Relaxed surfaces of RbTa3Mo6N36Si18 (Amm2)

Miller indices refer to the conventional cell with roughly a = 12.6 Å, b = 8.7 Å, c = 15.1 Å. A slab's termination, or an adsorbate's site, needn't be the most stable one. Unless it was free, the lattice is the bulk crystal's, which may come from another functional.

A (100) slab with O added as an adsorbate (12 Mo, 72 N, 1 O, 2 Rb, 36 Si and 6 Ta atoms), relaxed in RPBE with the first 73 atoms held:
129
Lattice="8.8278 0 0 0.0001 15.2902 0 0 0 28.8795" pbc="T T F"
Rb 8.803 15.28 7.046
N 2.938 1.692 9.626
N 4.414 9.348 9.649
N 7.358 9.349 9.612
N -0.001 1.687 9.655
N 5.891 1.694 9.666
N 1.469 4.241 9.659
N 4.416 4.24 9.659
N 7.358 4.242 9.66
N 0 6.794 9.655
N 2.942 6.794 9.658
N 5.887 6.793 9.652
N 1.471 9.35 9.651
N 0.002 11.903 9.658
N 2.941 11.898 9.655
N 5.886 11.898 9.654
N 1.462 14.447 9.652
N 4.414 14.441 9.658
N 7.367 14.448 9.659
Si 1.487 0.858 10.222
Si 4.408 0.851 10.19
Si 7.348 0.854 10.249
Si 0 3.406 10.196
Si 2.944 3.393 10.179
Si 5.885 3.401 10.193
Si 1.472 5.949 10.192
Si 4.414 5.947 10.186
Si 7.357 5.948 10.179
Si 2.943 8.494 10.182
Si 5.893 8.499 10.156
Si 8.821 8.499 10.161
Si 1.473 11.041 10.184
Si 4.414 11.041 10.178
Si 7.355 11.033 10.171
Si 0 13.581 10.245
Si 2.948 13.586 10.195
Si 5.881 13.586 10.21
N 1.489 0.86 11.944
N 4.394 0.861 11.929
N 2.941 3.367 11.922
N 5.893 3.395 11.94
N 8.823 3.393 11.941
N 1.474 5.944 11.936
N 4.411 5.943 11.93
N 7.359 5.936 11.93
N 2.941 8.492 11.925
N 5.911 8.509 11.903
N 8.806 8.508 11.908
N 7.358 11.025 11.915
N 1.475 11.052 11.932
N 4.409 11.052 11.927
N 2.938 13.591 11.939
N 5.894 13.6 11.946
N 7.361 0.843 11.969
N 8.825 13.601 11.965
Ta 0.066 0.038 13.222
Ta 5.818 0.038 13.208
Mo 1.457 2.559 13.202
Mo 4.43 2.557 13.196
Mo 7.357 2.563 13.202
Ta 2.941 5.02 13.18
Mo 5.898 5.09 13.183
Mo 8.817 5.09 13.19
Mo 7.358 7.627 13.176
Ta 1.404 7.683 13.172
Ta 4.48 7.683 13.157
Mo 0.016 10.203 13.183
Mo 2.943 10.208 13.177
Mo 5.871 10.204 13.177
Mo 1.484 12.735 13.197
Mo 4.403 12.735 13.19
Ta 7.355 12.665 13.2
Mo 2.944 15.272 13.203
N 5.89 3.407 14.446
N 7.355 5.944 14.437
N 1.474 5.952 14.429
N 4.413 5.956 14.423
N 2.941 8.485 14.408
N 5.91 8.506 14.424
N 1.475 11.039 14.43
N 7.353 11.009 14.448
N 2.946 13.585 14.446
N 5.891 13.585 14.441
N 7.355 0.85 14.455
N 1.496 0.865 14.477
N 4.392 0.864 14.473
N 2.944 3.38 14.464
N 8.823 3.407 14.45
N 8.804 8.506 14.453
N 4.407 11.038 14.485
N 8.822 13.585 14.452
Si 2.932 8.465 16.14
Si 5.884 8.476 16.136
Si 1.481 0.864 16.224
Si 4.405 0.874 16.22
Si 7.368 0.879 16.197
Si 0.003 3.406 16.2
Si 2.943 3.396 16.21
Si 5.886 3.405 16.196
Si 1.471 5.937 16.17
Si 4.41 5.94 16.162
Si 7.36 5.939 16.182
Si 0.006 8.479 16.189
Si 1.481 11.038 16.171
Si 7.448 10.999 16.153
Si 0.009 13.602 16.191
Si 2.938 13.595 16.194
Si 5.899 13.7 16.155
Si 4.389 11.027 16.31
N 5.963 11.935 16.631
N 0.007 1.716 16.731
N 5.887 1.712 16.728
N 1.471 4.251 16.72
N 4.417 4.254 16.717
N 7.357 4.253 16.719
N 2.939 6.785 16.703
N 5.888 6.797 16.716
N 8.827 6.79 16.719
N 1.476 9.336 16.705
N 4.406 9.277 16.704
N 0.02 11.884 16.721
N 2.902 11.904 16.705
N 1.475 14.447 16.727
N 4.413 14.451 16.725
N 7.372 14.469 16.726
N 2.944 1.71 16.769
N 7.348 9.332 16.76
O 5.279 11.51 17.896
Rb 5.728 9.27 19.475

A (100) slab with O added as an adsorbate (12 Mo, 72 N, 1 O, 2 Rb, 36 Si and 6 Ta atoms), relaxed in RPBE with the first 73 atoms held:
129
Lattice="8.8278 0 0 0.0001 15.2902 0 0 0 28.8795" pbc="T T F"
Rb 8.803 15.28 7.046
N 2.938 1.692 9.626
N 4.414 9.348 9.649
N 7.358 9.349 9.612
N -0.001 1.687 9.655
N 5.891 1.694 9.666
N 1.469 4.241 9.659
N 4.416 4.24 9.659
N 7.358 4.242 9.66
N 0 6.794 9.655
N 2.942 6.794 9.658
N 5.887 6.793 9.652
N 1.471 9.35 9.651
N 0.002 11.903 9.658
N 2.941 11.898 9.655
N 5.886 11.898 9.654
N 1.462 14.447 9.652
N 4.414 14.441 9.658
N 7.367 14.448 9.659
Si 1.487 0.858 10.222
Si 4.408 0.851 10.19
Si 7.348 0.854 10.249
Si 0 3.406 10.196
Si 2.944 3.393 10.179
Si 5.885 3.401 10.193
Si 1.472 5.949 10.192
Si 4.414 5.947 10.186
Si 7.357 5.948 10.179
Si 2.943 8.494 10.182
Si 5.893 8.499 10.156
Si 8.821 8.499 10.161
Si 1.473 11.041 10.184
Si 4.414 11.041 10.178
Si 7.355 11.033 10.171
Si 0 13.581 10.245
Si 2.948 13.586 10.195
Si 5.881 13.586 10.21
N 1.489 0.86 11.944
N 4.394 0.861 11.929
N 2.941 3.367 11.922
N 5.893 3.395 11.94
N 8.823 3.393 11.941
N 1.474 5.944 11.936
N 4.411 5.943 11.93
N 7.359 5.936 11.93
N 2.941 8.492 11.925
N 5.911 8.509 11.903
N 8.806 8.508 11.908
N 7.358 11.025 11.915
N 1.475 11.052 11.932
N 4.409 11.052 11.927
N 2.938 13.591 11.939
N 5.894 13.6 11.946
N 7.361 0.843 11.969
N 8.825 13.601 11.965
Ta 0.066 0.038 13.222
Ta 5.818 0.038 13.208
Mo 1.457 2.559 13.202
Mo 4.43 2.557 13.196
Mo 7.357 2.563 13.202
Ta 2.941 5.02 13.18
Mo 5.898 5.09 13.183
Mo 8.817 5.09 13.19
Mo 7.358 7.627 13.176
Ta 1.404 7.683 13.172
Ta 4.48 7.683 13.157
Mo 0.016 10.203 13.183
Mo 2.943 10.208 13.177
Mo 5.871 10.204 13.177
Mo 1.484 12.735 13.197
Mo 4.403 12.735 13.19
Ta 7.355 12.665 13.2
Mo 2.944 15.272 13.203
N 5.89 3.407 14.447
N 7.353 5.945 14.438
N 1.478 5.954 14.43
N 4.412 5.956 14.418
N 2.947 8.49 14.415
N 5.914 8.511 14.435
N 1.478 11.041 14.439
N 4.409 11.04 14.435
N 2.945 13.581 14.449
N 5.889 13.59 14.443
N 8.824 13.588 14.45
N 7.355 0.847 14.453
N 1.496 0.864 14.476
N 4.392 0.863 14.471
N 2.944 3.38 14.463
N 8.823 3.406 14.451
N 8.795 8.514 14.457
N 7.356 10.997 14.464
Si 2.94 8.487 16.148
Si 5.848 8.468 16.143
Si 1.48 0.858 16.225
Si 4.407 0.859 16.22
Si 7.357 0.854 16.198
Si 0.001 3.398 16.202
Si 2.943 3.388 16.21
Si 5.887 3.398 16.197
Si 1.477 5.933 16.172
Si 4.407 5.932 16.152
Si 7.362 5.94 16.182
Si 0.05 8.462 16.182
Si 1.474 11.045 16.186
Si 4.414 11.051 16.179
Si 7.358 11.103 16.191
Si 0.004 13.605 16.194
Si 2.944 13.596 16.201
Si 5.883 13.607 16.188
N 0 1.704 16.728
N 5.886 1.706 16.726
N 1.473 4.247 16.72
N 4.416 4.252 16.716
N 7.356 4.253 16.719
N 0.007 6.784 16.714
N 2.95 6.797 16.708
N 5.877 6.794 16.717
N 1.485 9.34 16.711
N 4.412 9.336 16.717
N 0.008 11.898 16.721
N 2.945 11.887 16.715
N 5.878 11.901 16.718
N 1.477 14.442 16.727
N 4.412 14.444 16.724
N 7.357 14.444 16.719
N 2.945 1.704 16.766
N 7.347 9.335 16.781
O 7.232 9.261 18.226
Rb 5.248 8.242 19.605

A (100) slab (12 Mo, 72 N, 2 Rb, 36 Si and 6 Ta atoms), relaxed in RPBE with the first 73 atoms held:
128
Lattice="8.8278 0 0 0.0001 15.2902 0 0 0 28.8795" pbc="T T F"
Rb 8.803 15.28 7.046
N 2.938 1.692 9.626
N 4.414 9.348 9.649
N 7.358 9.349 9.612
N -0.001 1.687 9.655
N 5.891 1.694 9.666
N 1.469 4.241 9.659
N 4.416 4.24 9.659
N 7.358 4.242 9.66
N 0 6.794 9.655
N 2.942 6.794 9.658
N 5.887 6.793 9.652
N 1.471 9.35 9.651
N 0.002 11.903 9.658
N 2.941 11.898 9.655
N 5.886 11.898 9.654
N 1.462 14.447 9.652
N 4.414 14.441 9.658
N 7.367 14.448 9.659
Si 1.487 0.858 10.222
Si 4.408 0.851 10.19
Si 7.348 0.854 10.249
Si 0 3.406 10.196
Si 2.944 3.393 10.179
Si 5.885 3.401 10.193
Si 1.472 5.949 10.192
Si 4.414 5.947 10.186
Si 7.357 5.948 10.179
Si 2.943 8.494 10.182
Si 5.893 8.499 10.156
Si 8.821 8.499 10.161
Si 1.473 11.041 10.184
Si 4.414 11.041 10.178
Si 7.355 11.033 10.171
Si 0 13.581 10.245
Si 2.948 13.586 10.195
Si 5.881 13.586 10.21
N 1.489 0.86 11.944
N 4.394 0.861 11.929
N 2.941 3.367 11.922
N 5.893 3.395 11.94
N 8.823 3.393 11.941
N 1.474 5.944 11.936
N 4.411 5.943 11.93
N 7.359 5.936 11.93
N 2.941 8.492 11.925
N 5.911 8.509 11.903
N 8.806 8.508 11.908
N 7.358 11.025 11.915
N 1.475 11.052 11.932
N 4.409 11.052 11.927
N 2.938 13.591 11.939
N 5.894 13.6 11.946
N 7.361 0.843 11.969
N 8.825 13.601 11.965
Ta 0.066 0.038 13.222
Ta 5.818 0.038 13.208
Mo 1.457 2.559 13.202
Mo 4.43 2.557 13.196
Mo 7.357 2.563 13.202
Ta 2.941 5.02 13.18
Mo 5.898 5.09 13.183
Mo 8.817 5.09 13.19
Mo 7.358 7.627 13.176
Ta 1.404 7.683 13.172
Ta 4.48 7.683 13.157
Mo 0.016 10.203 13.183
Mo 2.943 10.208 13.177
Mo 5.871 10.204 13.177
Mo 1.484 12.735 13.197
Mo 4.403 12.735 13.19
Ta 7.355 12.665 13.2
Mo 2.944 15.272 13.203
N 5.889 3.407 14.448
N 7.352 5.946 14.441
N 1.481 5.955 14.433
N 4.411 5.956 14.415
N 2.947 8.488 14.41
N 5.903 8.505 14.436
N 1.479 11.041 14.439
N 4.409 11.038 14.438
N 2.945 13.581 14.45
N 5.888 13.59 14.443
N 8.824 13.588 14.45
N 7.355 0.847 14.454
N 1.497 0.864 14.477
N 4.392 0.863 14.472
N 2.945 3.381 14.465
N 8.823 3.407 14.452
N 8.808 8.506 14.451
N 7.355 11.012 14.457
Si 4.414 5.936 16.135
Si 2.935 8.499 16.13
Si 7.357 0.849 16.198
Si 1.479 0.854 16.224
Si 4.407 0.854 16.219
Si 0 3.396 16.202
Si 2.941 3.388 16.208
Si 5.888 3.396 16.196
Si 1.467 5.941 16.17
Si 7.362 5.941 16.185
Si 5.901 8.503 16.158
Si 8.822 8.496 16.191
Si 1.472 11.046 16.187
Si 7.358 11.038 16.201
Si 4.414 11.051 16.184
Si 0 13.592 16.194
Si 2.943 13.593 16.201
Si 5.886 13.594 16.188
N 0 1.703 16.731
N 5.885 1.705 16.729
N 1.472 4.253 16.726
N 4.416 4.258 16.722
N 7.355 4.252 16.725
N 0 6.796 16.722
N 2.953 6.803 16.72
N 5.876 6.801 16.728
N 1.478 9.339 16.714
N 4.413 9.332 16.725
N 0.002 11.886 16.721
N 2.944 11.887 16.719
N 5.883 11.887 16.72
N 1.474 14.438 16.728
N 4.414 14.439 16.725
N 7.356 14.439 16.721
N 2.944 1.704 16.769
N 7.352 9.337 16.754
Rb 4.376 7.621 19.332
